Relaxed structures: P6/mmm ScB2(0001) on Imm2 Cu2GeTe3(101)

16 cells of ScB2(0001) on 3 of Cu2GeTe3(101), with [2-1-10] along [010]; the film is strained by +0.2% and +0.1% in the plane and +0.1% along its normal. The learned potential PET-MAD placed the film on the substrate, for up to three pairs of terminations. DFT then relaxed up to 6 Å on each side of the interface, with the rest of the substrate held and the rest of the film rigid, and the same atoms of each slab alone.

The interface (128 B, 24 Cu, 12 Ge, 64 Sc and 36 Te atoms), relaxed in r2SCAN+rVV10:
264
Lattice="10.9017 6.3009 0 -10.9135 6.3009 0 0 0 40.32" pbc="T T F"
Te -0.021 0.052 6.979
Te 3.593 2.085 6.959
Te -7.231 4.241 6.953
Te 0.041 4.241 6.953
Te 7.313 4.241 6.953
Te -3.662 6.353 6.979
Te 3.609 6.353 6.979
Te -0.049 8.386 6.959
Te 7.223 8.386 6.959
Ge -2.423 4.207 7.77
Ge 4.849 4.207 7.77
Ge 1.207 10.508 7.77
Cu 1.193 2.137 7.854
Cu -6.068 6.339 7.859
Cu 1.204 6.339 7.859
Cu 8.475 6.339 7.859
Cu -2.449 8.438 7.854
Cu 4.823 8.438 7.854
Te 1.265 2.162 10.416
Te -6.147 6.283 10.419
Te 1.124 6.283 10.419
Te 8.396 6.283 10.419
Te -2.377 8.462 10.416
Te 4.895 8.462 10.416
Te -2.485 4.301 10.507
Te 4.787 4.301 10.507
Te 1.145 10.602 10.507
Ge -1.2 2.075 11.249
Ge -4.841 8.376 11.249
Ge 2.43 8.376 11.249
Cu -4.907 4.272 11.335
Cu 2.365 4.272 11.335
Cu -8.524 6.385 11.335
Cu -1.252 6.385 11.335
Cu 6.019 6.385 11.335
Cu -1.277 10.573 11.335
Te -4.856 4.335 13.829
Te 2.429 4.379 13.82
Te -1.217 2.207 13.927
Te -8.617 6.413 13.863
Te -1.301 6.398 13.883
Te 5.962 6.356 13.915
Te 2.366 8.488 13.898
Te -1.391 10.671 13.949
Te -4.86 8.502 13.956
Cu -3.69 2.175 14.203
Cu 3.58 2.208 14.195
Cu -0.11 8.561 14.179
Cu -7.321 4.338 14.365
Cu -0.003 4.359 14.504
Cu 7.158 4.338 14.901
Ge -3.666 6.359 15.138
Ge -0.044 0.064 15.157
Ge 3.608 6.385 15.187
Te -6.633 4.335 16.812
Te 0.873 4.131 16.916
Te 6.854 4.306 17.578
Te -3.292 2.458 18.751
Te -3.212 6.218 18.806
Cu -2.83 8.769 18.828
Te -0.215 0.124 18.881
Cu -5.675 5.606 18.919
Te 3.529 7.337 18.926
Te -7.405 7.603 18.872
Te -0.14 8.86 18.893
Cu 5.19 9.4 18.944
Cu 0.745 2.584 19.023
Ge 4.603 4.024 19.024
Cu 2.379 4.823 18.979
Cu 7.924 6.173 18.983
Ge -0.105 4.901 19.145
Ge 2.993 10.596 19.06
Sc -1.519 2.622 21.096
Sc -4.32 4.247 21.127
Sc 6.585 4.241 21.092
Sc 1.15 7.304 21.082
Sc 6.513 7.383 21.118
Sc 1.092 10.553 21.119
Sc 1.163 1.063 21.223
Sc -1.604 5.814 21.221
Sc -4.396 7.397 21.157
Sc 3.83 2.704 21.305
Sc 3.832 5.75 21.254
Sc -7.06 5.816 21.266
Sc 9.29 5.785 21.264
Sc -1.625 8.936 21.265
Sc 3.828 8.956 21.276
Sc 1.136 4.205 21.353
B -3.417 2.648 22.838
B -2.513 4.211 22.822
B 2.001 8.944 22.844
B -0.693 1.076 22.878
B 0.204 2.633 22.92
B 2.035 2.634 22.938
B -6.141 4.23 22.893
B -0.709 4.213 22.903
B 4.773 4.232 22.941
B -8.886 5.791 22.879
B -5.234 5.804 22.871
B -3.435 5.805 22.863
B 0.209 5.81 22.896
B 2.028 5.814 22.919
B 5.673 5.801 22.868
B 7.468 5.803 22.888
B -7.973 7.379 22.931
B -6.151 7.386 22.903
B -2.538 7.373 22.877
B -0.687 7.375 22.862
B 2.921 7.369 22.9
B 4.754 7.372 22.884
B 8.38 7.388 22.855
B 0.216 8.943 22.88
B -5.24 8.964 22.89
B -3.448 8.955 22.884
B 5.674 8.955 22.857
B -2.543 10.525 22.891
B -0.693 10.517 22.871
B 2.921 10.527 22.89
B 0.21 12.094 22.892
B 2.948 4.229 22.956
Sc 1.118 1.067 24.69
Sc -1.614 2.647 24.659
Sc 3.857 2.65 24.694
Sc -4.332 4.222 24.662
Sc 1.113 4.225 24.691
Sc 6.58 4.23 24.667
Sc -7.059 5.793 24.677
Sc -1.616 5.8 24.655
Sc 3.852 5.808 24.684
Sc 9.291 5.799 24.657
Sc -4.335 7.376 24.667
Sc 1.114 7.38 24.675
Sc 6.573 7.38 24.656
Sc -1.617 8.95 24.66
Sc 3.845 8.954 24.664
Sc 1.109 10.521 24.672
B -0.696 1.075 26.421
B -3.425 2.65 26.421
B 0.211 2.65 26.421
B 2.029 2.65 26.421
B -6.153 4.225 26.421
B -2.517 4.225 26.421
B -0.699 4.225 26.421
B 2.937 4.225 26.421
B 4.755 4.225 26.421
B -8.881 5.8 26.421
B -5.245 5.8 26.421
B -3.428 5.8 26.421
B 0.208 5.8 26.421
B 2.026 5.8 26.421
B 5.662 5.8 26.421
B 7.48 5.8 26.421
B -7.974 7.375 26.421
B -6.156 7.375 26.421
B -2.52 7.375 26.421
B -0.702 7.375 26.421
B 2.934 7.375 26.421
B 4.752 7.375 26.421
B 8.388 7.375 26.421
B -5.248 8.951 26.421
B -3.43 8.951 26.421
B 0.205 8.951 26.421
B 2.023 8.951 26.421
B 5.659 8.951 26.421
B -2.523 10.526 26.421
B -0.705 10.526 26.421
B 2.931 10.526 26.421
B 0.202 12.101 26.421
Sc 1.122 1.075 28.186
Sc -1.607 2.65 28.186
Sc 3.847 2.65 28.186
Sc -4.335 4.225 28.186
Sc 1.119 4.225 28.186
Sc 6.573 4.225 28.186
Sc -7.063 5.8 28.186
Sc -1.61 5.8 28.186
Sc 3.844 5.8 28.186
Sc 9.298 5.8 28.186
Sc -4.338 7.375 28.186
Sc 1.116 7.375 28.186
Sc 6.57 7.375 28.186
Sc -1.613 8.951 28.186
Sc 3.841 8.951 28.186
Sc 1.113 10.526 28.186
B -0.694 1.071 29.937
B -3.423 2.646 29.937
B 0.212 2.646 29.938
B 2.031 2.646 29.937
B -6.151 4.221 29.937
B -2.516 4.221 29.938
B -0.697 4.221 29.937
B 2.938 4.221 29.938
B 4.756 4.221 29.937
B -8.88 5.797 29.937
B -5.244 5.796 29.938
B -3.426 5.797 29.937
B 0.209 5.796 29.938
B 2.028 5.797 29.937
B 5.663 5.796 29.938
B 7.482 5.797 29.937
B -7.973 7.372 29.938
B -6.154 7.372 29.937
B -2.519 7.372 29.938
B -0.7 7.372 29.937
B 2.935 7.372 29.938
B 4.753 7.372 29.937
B 8.389 7.372 29.938
B -5.247 8.947 29.938
B -3.429 8.947 29.937
B 0.206 8.947 29.938
B 2.025 8.947 29.937
B 5.66 8.947 29.938
B -2.522 10.522 29.938
B -0.703 10.522 29.937
B 2.932 10.522 29.938
B 0.203 12.097 29.938
Sc 1.12 1.07 31.744
Sc -1.608 2.645 31.744
Sc 3.846 2.645 31.744
Sc -4.336 4.221 31.744
Sc 1.117 4.221 31.744
Sc 6.571 4.221 31.744
Sc -7.065 5.796 31.744
Sc -1.611 5.796 31.744
Sc 3.843 5.796 31.744
Sc 9.297 5.796 31.744
Sc -4.339 7.371 31.744
Sc 1.114 7.371 31.744
Sc 6.568 7.371 31.744
Sc -1.614 8.946 31.744
Sc 3.84 8.946 31.744
Sc 1.112 10.521 31.744
B -0.697 1.068 33.361
B -3.426 2.643 33.361
B 0.21 2.645 33.363
B 2.028 2.643 33.361
B -6.154 4.218 33.361
B -2.518 4.22 33.363
B -0.7 4.218 33.361
B 2.935 4.22 33.363
B 4.754 4.218 33.361
B -8.882 5.793 33.361
B -5.247 5.796 33.363
B -3.429 5.793 33.361
B 0.207 5.796 33.363
B 2.025 5.793 33.361
B 5.661 5.796 33.363
B 7.479 5.793 33.361
B -7.975 7.371 33.363
B -6.157 7.369 33.361
B -2.522 7.371 33.363
B -0.703 7.369 33.361
B 2.932 7.371 33.363
B 4.751 7.369 33.361
B 8.386 7.371 33.363
B -5.25 8.946 33.363
B -3.432 8.944 33.361
B 0.204 8.946 33.363
B 2.022 8.944 33.361
B 5.658 8.946 33.363
B -2.524 10.521 33.363
B -0.706 10.519 33.361
B 2.929 10.521 33.363
B 0.201 12.097 33.363

The strained slab of P6/mmm ScB2(0001) alone (128 B and 64 Sc atoms), relaxed in r2SCAN+rVV10:
192
Lattice="10.9017 6.3009 0 -10.9135 6.3009 0 0 0 25.6" pbc="T T F"
Sc 1.126 1.093 6.7
Sc -1.602 2.668 6.7
Sc 3.851 2.668 6.7
Sc -4.331 4.244 6.7
Sc 1.123 4.244 6.7
Sc 6.577 4.244 6.7
Sc -7.059 5.819 6.7
Sc -1.605 5.819 6.7
Sc 3.848 5.819 6.7
Sc 9.302 5.819 6.7
Sc -4.334 7.394 6.7
Sc 1.12 7.394 6.7
Sc 6.574 7.394 6.7
Sc -1.608 8.969 6.7
Sc 3.845 8.969 6.7
Sc 1.117 10.544 6.7
B -0.691 1.093 8.419
B -3.42 2.668 8.419
B 0.215 2.668 8.42
B 2.035 2.668 8.419
B -6.148 4.243 8.419
B -2.514 4.243 8.419
B -0.694 4.243 8.419
B 2.94 4.243 8.42
B 4.759 4.243 8.419
B -8.876 5.819 8.419
B -5.242 5.819 8.419
B -3.423 5.819 8.419
B 0.212 5.819 8.42
B 2.031 5.819 8.419
B 5.666 5.819 8.42
B 7.485 5.819 8.419
B -7.97 7.394 8.42
B -6.151 7.394 8.419
B -2.517 7.394 8.42
B -0.697 7.394 8.419
B 2.937 7.394 8.42
B 4.757 7.394 8.419
B 8.391 7.394 8.42
B -5.245 8.969 8.42
B -3.425 8.969 8.419
B 0.209 8.969 8.42
B 2.028 8.969 8.419
B 5.663 8.969 8.42
B -2.52 10.544 8.42
B -0.7 10.544 8.419
B 2.935 10.544 8.42
B 0.206 12.12 8.42
Sc 1.126 1.093 10.199
Sc -1.602 2.668 10.199
Sc 3.851 2.668 10.199
Sc -4.331 4.243 10.199
Sc 1.123 4.243 10.199
Sc 6.577 4.243 10.199
Sc -7.059 5.819 10.199
Sc -1.605 5.819 10.199
Sc 3.849 5.819 10.199
Sc 9.302 5.819 10.199
Sc -4.334 7.394 10.199
Sc 1.12 7.394 10.199
Sc 6.574 7.394 10.199
Sc -1.608 8.969 10.199
Sc 3.846 8.969 10.199
Sc 1.117 10.544 10.199
B -0.691 1.093 11.952
B -3.42 2.668 11.952
B 0.216 2.668 11.952
B 2.034 2.668 11.952
B -6.148 4.243 11.952
B -2.512 4.243 11.952
B -0.694 4.243 11.952
B 2.942 4.243 11.952
B 4.76 4.243 11.952
B -8.877 5.819 11.952
B -5.241 5.819 11.952
B -3.423 5.819 11.952
B 0.213 5.819 11.952
B 2.031 5.819 11.952
B 5.667 5.819 11.952
B 7.485 5.819 11.952
B -7.969 7.394 11.952
B -6.151 7.394 11.952
B -2.515 7.394 11.952
B -0.697 7.394 11.952
B 2.939 7.394 11.952
B 4.757 7.394 11.952
B 8.392 7.394 11.952
B -5.244 8.969 11.952
B -3.426 8.969 11.952
B 0.21 8.969 11.952
B 2.028 8.969 11.952
B 5.664 8.969 11.952
B -2.518 10.544 11.952
B -0.7 10.544 11.952
B 2.936 10.544 11.952
B 0.207 12.12 11.952
Sc 1.127 1.093 13.717
Sc -1.602 2.668 13.717
Sc 3.852 2.668 13.717
Sc -4.33 4.243 13.717
Sc 1.124 4.243 13.717
Sc 6.577 4.243 13.717
Sc -7.058 5.819 13.717
Sc -1.605 5.819 13.717
Sc 3.849 5.819 13.717
Sc 9.303 5.819 13.717
Sc -4.333 7.394 13.717
Sc 1.121 7.394 13.717
Sc 6.574 7.394 13.717
Sc -1.608 8.969 13.717
Sc 3.846 8.969 13.717
Sc 1.118 10.544 13.717
B -0.69 1.089 15.468
B -3.418 2.665 15.468
B 0.217 2.664 15.469
B 2.036 2.665 15.468
B -6.146 4.24 15.468
B -2.511 4.24 15.469
B -0.693 4.24 15.468
B 2.943 4.24 15.469
B 4.761 4.24 15.468
B -8.875 5.815 15.468
B -5.24 5.815 15.469
B -3.421 5.815 15.468
B 0.214 5.815 15.469
B 2.033 5.815 15.468
B 5.668 5.815 15.469
B 7.487 5.815 15.468
B -7.968 7.39 15.469
B -6.149 7.39 15.468
B -2.514 7.39 15.469
B -0.696 7.39 15.468
B 2.94 7.39 15.469
B 4.758 7.39 15.468
B 8.393 7.39 15.469
B -5.242 8.965 15.469
B -3.424 8.966 15.468
B 0.211 8.965 15.469
B 2.03 8.966 15.468
B 5.665 8.965 15.469
B -2.517 10.541 15.469
B -0.699 10.541 15.468
B 2.937 10.541 15.469
B 0.208 12.116 15.469
Sc 1.125 1.089 17.275
Sc -1.603 2.664 17.275
Sc 3.851 2.664 17.275
Sc -4.332 4.239 17.275
Sc 1.122 4.239 17.275
Sc 6.576 4.239 17.275
Sc -7.06 5.814 17.275
Sc -1.606 5.814 17.275
Sc 3.848 5.814 17.275
Sc 9.302 5.814 17.275
Sc -4.335 7.39 17.275
Sc 1.119 7.39 17.275
Sc 6.573 7.39 17.275
Sc -1.609 8.965 17.275
Sc 3.845 8.965 17.275
Sc 1.116 10.54 17.275
B -0.693 1.086 18.892
B -3.421 2.661 18.892
B 0.215 2.664 18.894
B 2.033 2.661 18.892
B -6.149 4.237 18.892
B -2.514 4.239 18.894
B -0.695 4.237 18.892
B 2.94 4.239 18.894
B 4.758 4.237 18.892
B -8.878 5.812 18.892
B -5.242 5.814 18.894
B -3.424 5.812 18.892
B 0.212 5.814 18.894
B 2.03 5.812 18.892
B 5.666 5.814 18.894
B 7.484 5.812 18.892
B -7.971 7.389 18.894
B -6.152 7.387 18.892
B -2.517 7.389 18.894
B -0.698 7.387 18.892
B 2.937 7.389 18.894
B 4.755 7.387 18.892
B 8.391 7.389 18.894
B -5.245 8.965 18.894
B -3.427 8.962 18.892
B 0.209 8.965 18.894
B 2.027 8.962 18.892
B 5.663 8.965 18.894
B -2.52 10.54 18.894
B -0.701 10.537 18.892
B 2.934 10.54 18.894
B 0.206 12.115 18.894

The interface (128 B, 24 Cu, 12 Ge, 64 Sc and 36 Te atoms), relaxed in r2SCAN+rVV10:
264
Lattice="10.9017 6.3009 0 -10.9135 6.3009 0 0 0 40.32" pbc="T T F"
Te -0.021 0.052 7.392
Te 3.593 2.085 7.372
Te -7.231 4.241 7.365
Te 0.041 4.241 7.365
Te 7.313 4.241 7.365
Te -3.662 6.353 7.392
Te 3.609 6.353 7.392
Te -0.049 8.386 7.372
Te 7.223 8.386 7.372
Ge -2.423 4.207 8.182
Ge 4.849 4.207 8.182
Ge 1.207 10.508 8.182
Cu 1.193 2.137 8.267
Cu -6.068 6.339 8.271
Cu 1.204 6.339 8.271
Cu 8.475 6.339 8.271
Cu -2.449 8.438 8.267
Cu 4.823 8.438 8.267
Te 1.265 2.162 10.828
Te -6.147 6.283 10.831
Te 1.124 6.283 10.831
Te 8.396 6.283 10.831
Te -2.377 8.462 10.828
Te 4.895 8.462 10.828
Te -2.485 4.301 10.919
Te 4.787 4.301 10.919
Te 1.145 10.602 10.919
Ge -1.2 2.075 11.662
Cu -4.907 4.272 11.747
Cu 2.365 4.272 11.747
Cu -8.524 6.385 11.747
Cu -1.252 6.385 11.747
Cu 6.019 6.385 11.747
Ge -4.841 8.376 11.662
Ge 2.43 8.376 11.662
Cu -1.277 10.573 11.747
Te 6.085 6.451 14.249
Te -1.306 2.251 14.346
Te 2.265 4.249 14.251
Te -4.981 4.272 14.303
Te -8.465 6.366 14.285
Te -1.22 6.445 14.306
Te -1.309 10.509 14.284
Te 2.338 8.521 14.366
Te -5.003 8.634 14.383
Ge -3.715 6.421 15.14
Ge -0.026 0.03 15.155
Cu -3.712 2.235 15.166
Cu 3.471 2.218 15.154
Cu -7.349 4.292 15.247
Cu -0.093 4.329 15.175
Cu 7.229 4.387 15.16
Ge 3.629 6.301 15.156
Cu -0.063 8.512 15.25
Te -0.269 0.433 17.735
Te 3.239 2.197 17.686
Te -3.999 2.4 17.676
Te 7.339 4.56 17.691
Te -0.123 4.656 17.689
Te -3.858 6.65 17.743
Te -7.389 4.298 17.799
Te -0.051 8.561 17.808
Te 3.567 6.345 17.892
Ge 4.94 3.982 18.643
Ge 0.959 10.927 18.667
Ge -2.511 4.289 18.795
Cu -6.336 6.508 18.817
Cu -2.492 8.713 18.83
Cu 1.487 3.472 19.357
Cu 7.083 6.713 19.359
Cu 1.359 6.817 19.352
Cu 4.237 8.48 19.357
B -0.325 0.469 20.719
B -3.021 2.01 20.73
B 2.381 2.038 20.749
B -2.101 3.558 20.736
B -0.315 3.573 20.726
B 5.118 3.629 20.669
B -8.481 5.176 20.733
B -4.859 5.181 20.744
B -3.068 5.213 20.704
B -7.553 6.76 20.683
B -2.132 6.761 20.742
B 5.136 6.775 20.75
B -4.867 8.34 20.744
B -2.154 9.886 20.691
B -0.336 9.888 20.73
B 0.603 11.458 20.683
B 0.592 2.012 20.756
B -5.741 3.614 20.787
B 3.276 3.641 20.75
B 0.579 5.188 20.761
B 2.387 5.186 20.751
B 6.046 5.243 20.75
B 7.863 5.209 20.754
B -0.349 6.732 20.787
B -5.768 6.781 20.784
B 3.31 6.777 20.758
B 8.795 6.758 20.759
B -3.078 8.338 20.78
B 0.596 8.327 20.751
B 2.398 8.342 20.786
B 6.051 8.35 20.76
B 3.322 9.902 20.754
Sc -9.398 6.743 22.344
Sc -1.228 11.467 22.346
Sc -1.216 2.02 22.402
Sc -3.926 3.596 22.386
Sc 1.488 3.614 22.427
Sc -6.668 5.177 22.378
Sc -1.231 5.154 22.383
Sc 4.214 5.205 22.386
Sc -3.959 6.764 22.383
Sc 1.495 6.756 22.412
Sc 6.954 6.772 22.429
Sc -1.233 8.323 22.381
Sc 4.226 8.337 22.413
Sc -6.708 8.365 22.366
Sc -3.973 9.945 22.368
Sc 1.5 9.898 22.399
B -0.313 0.452 24.17
B -3.042 2.031 24.187
B 0.598 2.025 24.19
B 2.408 2.03 24.183
B -5.772 3.611 24.191
B -2.132 3.607 24.182
B -0.322 3.603 24.186
B 3.32 3.613 24.186
B 5.129 3.615 24.176
B -8.501 5.187 24.171
B -4.859 5.188 24.177
B -3.049 5.185 24.184
B 0.59 5.186 24.197
B 2.402 5.189 24.193
B 6.043 5.188 24.186
B 7.862 5.183 24.183
B -7.589 6.762 24.18
B -5.782 6.763 24.185
B -2.138 6.76 24.18
B -0.326 6.757 24.193
B 3.317 6.762 24.192
B 5.127 6.764 24.196
B 8.778 6.754 24.19
B -4.87 8.343 24.166
B -3.054 8.339 24.182
B 0.587 8.331 24.19
B 2.401 8.337 24.197
B 6.043 8.338 24.196
B -2.142 9.91 24.177
B -0.331 9.909 24.168
B 3.319 9.911 24.189
B 0.587 11.485 24.178
Sc -1.226 2.034 25.934
Sc -3.954 3.61 25.934
Sc 1.5 3.61 25.934
Sc -6.682 5.185 25.934
Sc -1.229 5.185 25.934
Sc 4.225 5.185 25.934
Sc -9.411 6.76 25.934
Sc -3.957 6.76 25.934
Sc 1.497 6.76 25.934
Sc 6.951 6.76 25.934
Sc -6.685 8.335 25.934
Sc -1.232 8.335 25.934
Sc 4.222 8.335 25.934
Sc -3.96 9.911 25.934
Sc 1.494 9.911 25.934
Sc -1.235 11.486 25.934
B -0.315 0.459 27.7
B -3.044 2.034 27.7
B 0.592 2.034 27.7
B 2.41 2.034 27.7
B -5.772 3.61 27.7
B -2.136 3.61 27.7
B -0.318 3.61 27.7
B 3.318 3.61 27.7
B 5.136 3.61 27.7
B -8.5 5.185 27.7
B -4.865 5.185 27.7
B -3.047 5.185 27.7
B 0.589 5.185 27.7
B 2.407 5.185 27.7
B 6.043 5.185 27.7
B 7.861 5.185 27.7
B -7.593 6.76 27.7
B -5.775 6.76 27.7
B -2.139 6.76 27.7
B -0.321 6.76 27.7
B 3.315 6.76 27.7
B 5.133 6.76 27.7
B 8.769 6.76 27.7
B -4.867 8.335 27.7
B -3.05 8.335 27.7
B 0.586 8.335 27.7
B 2.404 8.335 27.7
B 6.04 8.335 27.7
B -2.142 9.911 27.7
B -0.324 9.911 27.7
B 3.312 9.911 27.7
B 0.583 11.486 27.7
Sc -1.226 2.036 29.452
Sc -3.955 3.611 29.452
Sc 1.499 3.612 29.452
Sc -6.683 5.187 29.452
Sc -1.229 5.187 29.452
Sc 4.224 5.187 29.452
Sc -9.412 6.762 29.452
Sc -3.958 6.762 29.452
Sc 1.496 6.762 29.452
Sc 6.95 6.762 29.452
Sc -6.686 8.337 29.452
Sc -1.232 8.337 29.452
Sc 4.221 8.337 29.452
Sc -3.961 9.912 29.452
Sc 1.493 9.912 29.452
Sc -1.235 11.488 29.452
B -0.319 0.457 31.237
B -3.047 2.033 31.237
B 0.59 2.033 31.239
B 2.407 2.033 31.237
B -5.775 3.608 31.237
B -2.139 3.608 31.239
B -0.322 3.608 31.237
B 3.315 3.608 31.239
B 5.132 3.608 31.237
B -8.504 5.183 31.237
B -4.867 5.183 31.239
B -3.05 5.183 31.237
B 0.587 5.183 31.239
B 2.404 5.183 31.237
B 6.041 5.183 31.239
B 7.858 5.183 31.237
B -7.595 6.758 31.239
B -5.778 6.758 31.237
B -2.142 6.758 31.239
B -0.324 6.758 31.237
B 3.312 6.758 31.239
B 5.129 6.758 31.237
B 8.766 6.758 31.239
B -4.87 8.334 31.239
B -3.053 8.333 31.237
B 0.584 8.334 31.239
B 2.401 8.333 31.237
B 6.038 8.334 31.239
B -2.145 9.909 31.239
B -0.327 9.909 31.237
B 3.309 9.909 31.239
B 0.581 11.484 31.239
Sc -1.23 2.037 32.945
Sc -3.958 3.612 32.945
Sc 1.496 3.612 32.945
Sc -6.686 5.188 32.945
Sc -1.233 5.188 32.945
Sc 4.221 5.188 32.945
Sc -9.415 6.763 32.945
Sc -3.961 6.763 32.945
Sc 1.493 6.763 32.945
Sc 6.947 6.763 32.945
Sc -6.689 8.338 32.945
Sc -1.236 8.338 32.945
Sc 4.218 8.338 32.945
Sc -3.964 9.913 32.945
Sc 1.49 9.913 32.945
Sc -1.239 11.489 32.945

The strained slab of P6/mmm ScB2(0001) alone (128 B and 64 Sc atoms), relaxed in r2SCAN+rVV10:
192
Lattice="10.9017 6.3009 0 -10.9135 6.3009 0 0 0 25.6" pbc="T T F"
B -0.349 0.489 6.735
B -3.077 2.064 6.735
B 0.586 2.063 6.735
B 2.377 2.064 6.735
B -5.806 3.639 6.735
B -2.143 3.638 6.735
B -0.352 3.639 6.735
B 3.311 3.638 6.735
B 5.102 3.639 6.735
B -8.534 5.214 6.735
B -4.871 5.213 6.735
B -3.08 5.214 6.735
B 0.583 5.213 6.735
B 2.374 5.214 6.735
B 6.037 5.213 6.735
B 7.827 5.214 6.735
B -7.599 6.788 6.735
B -5.809 6.79 6.735
B -2.146 6.788 6.735
B -0.355 6.79 6.735
B 3.308 6.788 6.735
B 5.099 6.79 6.735
B 8.762 6.789 6.735
B -4.874 8.364 6.735
B -3.083 8.365 6.735
B 0.58 8.364 6.735
B 2.371 8.365 6.735
B 6.034 8.364 6.735
B -2.148 9.939 6.735
B -0.358 9.94 6.735
B 3.305 9.939 6.735
B 0.577 11.514 6.735
Sc -1.246 2.063 8.315
Sc -3.974 3.639 8.315
Sc 1.48 3.639 8.315
Sc -6.702 5.214 8.315
Sc -1.249 5.214 8.315
Sc 4.205 5.214 8.315
Sc -9.431 6.789 8.315
Sc -3.977 6.789 8.315
Sc 1.477 6.789 8.315
Sc 6.931 6.789 8.315
Sc -6.705 8.364 8.315
Sc -1.252 8.364 8.315
Sc 4.202 8.364 8.315
Sc -3.98 9.94 8.315
Sc 1.474 9.94 8.315
Sc -1.255 11.515 8.315
B -0.34 0.488 10.14
B -3.068 2.064 10.14
B 0.577 2.064 10.139
B 2.386 2.064 10.14
B -5.796 3.639 10.14
B -2.152 3.639 10.139
B -0.342 3.639 10.14
B 3.302 3.639 10.139
B 5.111 3.639 10.14
B -8.525 5.214 10.14
B -4.88 5.214 10.139
B -3.071 5.214 10.14
B 0.574 5.214 10.139
B 2.383 5.214 10.14
B 6.027 5.214 10.139
B 7.837 5.214 10.14
B -7.609 6.789 10.139
B -5.799 6.789 10.14
B -2.155 6.789 10.139
B -0.345 6.789 10.14
B 3.299 6.789 10.139
B 5.108 6.789 10.14
B 8.753 6.789 10.139
B -4.883 8.364 10.139
B -3.074 8.364 10.14
B 0.571 8.365 10.139
B 2.38 8.364 10.14
B 6.025 8.365 10.139
B -2.158 9.94 10.139
B -0.348 9.94 10.14
B 3.296 9.94 10.139
B 0.568 11.515 10.139
Sc -1.246 2.064 11.883
Sc -3.974 3.639 11.883
Sc 1.48 3.639 11.883
Sc -6.702 5.214 11.883
Sc -1.248 5.214 11.883
Sc 4.205 5.214 11.883
Sc -9.431 6.789 11.883
Sc -3.977 6.789 11.883
Sc 1.477 6.789 11.883
Sc 6.931 6.789 11.883
Sc -6.705 8.365 11.883
Sc -1.252 8.365 11.883
Sc 4.202 8.365 11.883
Sc -3.98 9.94 11.883
Sc 1.474 9.94 11.883
Sc -1.254 11.515 11.883
B -0.335 0.489 13.648
B -3.063 2.064 13.648
B 0.572 2.064 13.648
B 2.39 2.064 13.648
B -5.792 3.639 13.648
B -2.156 3.639 13.648
B -0.338 3.639 13.648
B 3.298 3.639 13.648
B 5.116 3.639 13.648
B -8.52 5.214 13.648
B -4.884 5.214 13.648
B -3.066 5.214 13.648
B 0.569 5.214 13.648
B 2.387 5.214 13.648
B 6.023 5.214 13.648
B 7.841 5.214 13.648
B -7.613 6.789 13.648
B -5.795 6.789 13.648
B -2.159 6.789 13.648
B -0.341 6.789 13.648
B 3.295 6.789 13.648
B 5.113 6.789 13.648
B 8.749 6.789 13.648
B -4.887 8.365 13.648
B -3.069 8.365 13.648
B 0.566 8.365 13.648
B 2.384 8.365 13.648
B 6.02 8.365 13.648
B -2.162 9.94 13.648
B -0.344 9.94 13.648
B 3.292 9.94 13.648
B 0.563 11.515 13.648
Sc -1.246 2.066 15.401
Sc -3.975 3.641 15.401
Sc 1.479 3.641 15.401
Sc -6.703 5.216 15.401
Sc -1.249 5.216 15.401
Sc 4.204 5.216 15.401
Sc -9.431 6.791 15.401
Sc -3.978 6.791 15.401
Sc 1.476 6.791 15.401
Sc 6.93 6.791 15.401
Sc -6.706 8.367 15.401
Sc -1.252 8.367 15.401
Sc 4.202 8.367 15.401
Sc -3.981 9.942 15.401
Sc 1.473 9.942 15.401
Sc -1.255 11.517 15.401
B -0.338 0.487 17.186
B -3.067 2.062 17.186
B 0.57 2.062 17.188
B 2.387 2.062 17.186
B -5.795 3.637 17.186
B -2.159 3.637 17.188
B -0.341 3.637 17.186
B 3.295 3.637 17.188
B 5.112 3.637 17.186
B -8.524 5.212 17.186
B -4.887 5.213 17.188
B -3.07 5.212 17.186
B 0.567 5.213 17.188
B 2.384 5.212 17.186
B 6.021 5.213 17.188
B 7.838 5.212 17.186
B -7.615 6.788 17.188
B -5.798 6.788 17.186
B -2.162 6.788 17.188
B -0.344 6.788 17.186
B 3.292 6.788 17.188
B 5.109 6.788 17.186
B 8.746 6.788 17.188
B -4.89 8.363 17.188
B -3.073 8.363 17.186
B 0.564 8.363 17.188
B 2.381 8.363 17.186
B 6.018 8.363 17.188
B -2.164 9.938 17.188
B -0.347 9.938 17.186
B 3.289 9.938 17.188
B 0.561 11.513 17.188
Sc -1.25 2.067 18.893
Sc -3.978 3.642 18.893
Sc 1.476 3.642 18.893
Sc -6.706 5.217 18.893
Sc -1.253 5.217 18.893
Sc 4.201 5.217 18.893
Sc -9.435 6.792 18.893
Sc -3.981 6.792 18.893
Sc 1.473 6.792 18.893
Sc 6.927 6.792 18.893
Sc -6.709 8.367 18.893
Sc -1.256 8.367 18.893
Sc 4.198 8.367 18.893
Sc -3.984 9.943 18.893
Sc 1.47 9.943 18.893
Sc -1.259 11.518 18.893
